Relaxed structures: Fm-3m ScN(100) on P42/mnm MgF2(100)

4 cells of ScN(100) on 3 of MgF2(100), with [001] along [010]; the film is strained by +1.8% and +0.8% in the plane and −0.3% along its normal. The learned potential PET-MAD placed the film on the substrate, for up to three pairs of terminations. DFT then relaxed up to 6 Å on each side of the interface, with the rest of the substrate held and the rest of the film rigid, and the same atoms of each slab alone.

The interface (48 F, 24 Mg, 40 N and 40 Sc atoms), relaxed in r2SCAN+rVV10:
152
Lattice="0 4.5863 0 -9.08 0 0 0 0 53.76" pbc="T T F"
F -6.054 1.638 6.715
F -3.028 1.638 6.715
F -0.001 1.638 6.715
Mg -7.567 2.237 7.697
Mg -4.541 2.237 7.697
Mg -1.514 2.237 7.697
F -6.054 3.308 8.544
F -3.027 3.308 8.544
F 0 3.308 8.544
F -7.567 0.953 9.157
F -4.541 0.953 9.157
F -1.514 0.953 9.157
Mg -6.054 0.003 10.035
Mg -3.027 0.003 10.035
Mg -0.001 0.003 10.035
F -7.567 3.659 10.923
F -4.54 3.659 10.923
F -1.514 3.659 10.923
F -6.053 1.375 11.444
F -3.027 1.375 11.444
F 0 1.375 11.444
Mg -7.567 2.293 12.345
Mg -4.54 2.293 12.345
Mg -1.513 2.293 12.345
F -6.053 3.198 13.25
F -3.027 3.198 13.25
F 0 3.198 13.25
F -7.567 0.905 13.733
F -4.54 0.905 13.733
F -1.513 0.905 13.733
Mg -6.053 0 14.638
Mg -3.027 0 14.638
Mg 0 0 14.638
F -7.567 3.682 15.543
F -4.54 3.682 15.543
F -1.513 3.682 15.543
F -6.053 1.388 16.026
F -3.027 1.388 16.026
F 0 1.388 16.026
Mg -7.567 2.293 16.931
Mg -4.54 2.293 16.931
Mg -1.513 2.293 16.931
F -6.053 3.198 17.836
F -3.027 3.198 17.836
F 0 3.198 17.836
F -7.567 0.905 18.32
F -4.54 0.905 18.32
F -1.513 0.905 18.32
Mg -6.053 0 19.224
Mg -3.027 0 19.224
Mg 0 0 19.224
F -7.567 3.667 20.066
F -4.527 3.667 20.135
F -1.526 3.667 20.135
F -6.025 1.374 20.66
F -3.026 1.373 20.686
F -0.028 1.374 20.66
Mg -7.566 2.352 21.477
Mg -4.532 2.317 21.587
Mg -1.521 2.317 21.587
F -9.053 3.355 22.332
F -6.08 3.355 22.332
F -3.026 3.211 22.55
F -7.566 1.077 22.901
F -4.515 1.19 23.239
F -1.537 1.191 23.239
Mg -5.975 0.074 23.78
Mg -0.077 0.074 23.78
Mg -3.026 2.633 24.452
F -4.877 3.32 24.672
F -1.174 3.32 24.672
F -7.566 4.397 24.849
N -3.025 2.722 26.701
Sc -5.34 2.781 26.814
Sc -0.71 2.781 26.814
Sc -7.565 0.538 26.879
Sc -3.025 0.509 26.912
N -5.298 0.55 26.864
N -0.753 0.55 26.864
N -7.565 2.704 26.939
Sc -5.309 0.505 29.033
N -3.025 0.5 29.005
Sc -0.741 0.506 29.032
N -5.276 2.816 29.031
Sc -3.025 2.798 29.037
N -0.775 2.816 29.031
N -7.565 0.489 29.067
Sc -7.565 2.809 29.05
N -3.025 2.802 31.246
Sc -7.565 0.516 31.273
N -5.287 0.518 31.273
Sc -3.025 0.514 31.275
N -0.763 0.518 31.273
N -7.565 2.798 31.285
Sc -5.297 2.804 31.263
Sc -0.754 2.804 31.263
N -7.565 0.513 33.491
Sc -5.295 0.513 33.491
N -3.025 0.513 33.491
Sc -0.755 0.513 33.491
Sc -7.565 2.806 33.491
N -5.295 2.806 33.491
Sc -3.025 2.806 33.491
N -0.755 2.806 33.491
Sc -7.565 0.513 35.736
N -5.295 0.513 35.736
Sc -3.025 0.513 35.736
N -0.755 0.513 35.736
N -7.565 2.806 35.736
Sc -5.295 2.806 35.736
N -3.025 2.806 35.736
Sc -0.755 2.806 35.736
N -7.565 0.513 37.98
Sc -5.295 0.513 37.98
N -3.025 0.513 37.98
Sc -0.755 0.513 37.98
Sc -7.565 2.806 37.98
N -5.295 2.806 37.98
Sc -3.025 2.806 37.98
N -0.755 2.806 37.98
Sc -7.565 0.513 40.224
N -5.295 0.513 40.224
Sc -3.025 0.513 40.224
N -0.755 0.513 40.224
N -7.565 2.806 40.224
Sc -5.295 2.806 40.224
N -3.025 2.806 40.224
Sc -0.755 2.806 40.224
N -7.565 0.513 42.468
Sc -5.295 0.513 42.468
N -3.025 0.513 42.468
Sc -0.755 0.513 42.468
Sc -7.565 2.806 42.468
N -5.295 2.806 42.468
Sc -3.025 2.806 42.468
N -0.755 2.806 42.468
Sc -7.563 0.513 44.678
N -5.296 0.513 44.694
Sc -3.023 0.513 44.678
N -0.756 0.513 44.694
N -7.566 2.806 44.694
Sc -5.293 2.806 44.678
N -3.026 2.806 44.694
Sc -0.753 2.806 44.678
Sc -5.294 0.511 46.834
Sc -0.754 0.511 46.834
Sc -7.564 2.804 46.834
Sc -3.024 2.804 46.834
N -7.565 0.513 46.863
N -3.025 0.513 46.863
N -5.295 2.806 46.863
N -0.755 2.806 46.863

The strained slab of Fm-3m ScN(100) alone (40 N and 40 Sc atoms), relaxed in r2SCAN+rVV10:
80
Lattice="0 4.5863 0 -9.08 0 0 0 0 33.6" pbc="T T F"
Sc -7.567 1.198 6.801
N -5.297 1.2 6.793
Sc -3.027 1.198 6.801
N -0.757 1.2 6.793
N -7.567 3.493 6.793
Sc -5.297 3.491 6.801
N -3.027 3.493 6.793
Sc -0.757 3.491 6.801
N -7.567 1.199 8.955
Sc -5.297 1.199 8.962
N -3.027 1.199 8.955
Sc -0.757 1.199 8.962
Sc -7.567 3.492 8.962
N -5.297 3.492 8.955
Sc -3.027 3.492 8.962
N -0.757 3.492 8.955
Sc -7.567 1.198 11.194
N -5.297 1.199 11.194
Sc -3.027 1.198 11.194
N -0.757 1.199 11.194
N -7.567 3.493 11.194
Sc -5.297 3.492 11.194
N -3.027 3.493 11.194
Sc -0.757 3.492 11.194
N -7.567 1.199 13.414
Sc -5.297 1.199 13.414
N -3.027 1.199 13.414
Sc -0.757 1.199 13.414
Sc -7.567 3.492 13.414
N -5.297 3.492 13.414
Sc -3.027 3.492 13.414
N -0.757 3.492 13.414
Sc -7.567 1.199 15.659
N -5.297 1.199 15.659
Sc -3.027 1.199 15.659
N -0.757 1.199 15.659
N -7.567 3.492 15.659
Sc -5.297 3.492 15.659
N -3.027 3.492 15.659
Sc -0.757 3.492 15.659
N -7.567 1.199 17.903
Sc -5.297 1.199 17.903
N -3.027 1.199 17.903
Sc -0.757 1.199 17.903
Sc -7.567 3.492 17.903
N -5.297 3.492 17.903
Sc -3.027 3.492 17.903
N -0.757 3.492 17.903
Sc -7.567 1.199 20.147
N -5.297 1.199 20.147
Sc -3.027 1.199 20.147
N -0.757 1.199 20.147
N -7.567 3.492 20.147
Sc -5.297 3.492 20.147
N -3.027 3.492 20.147
Sc -0.757 3.492 20.147
N -7.567 1.199 22.392
Sc -5.297 1.199 22.392
N -3.027 1.199 22.392
Sc -0.757 1.199 22.392
Sc -7.567 3.492 22.392
N -5.297 3.492 22.392
Sc -3.027 3.492 22.392
N -0.757 3.492 22.392
Sc -7.565 1.199 24.601
N -5.298 1.199 24.617
Sc -3.025 1.199 24.601
N -0.757 1.199 24.617
N -7.567 3.492 24.617
Sc -5.295 3.492 24.601
N -3.027 3.492 24.617
Sc -0.755 3.492 24.601
N -7.567 1.198 26.786
Sc -5.296 1.197 26.757
N -3.027 1.198 26.786
Sc -0.756 1.197 26.757
Sc -7.566 3.49 26.757
N -5.297 3.492 26.786
Sc -3.026 3.49 26.757
N -0.757 3.492 26.786
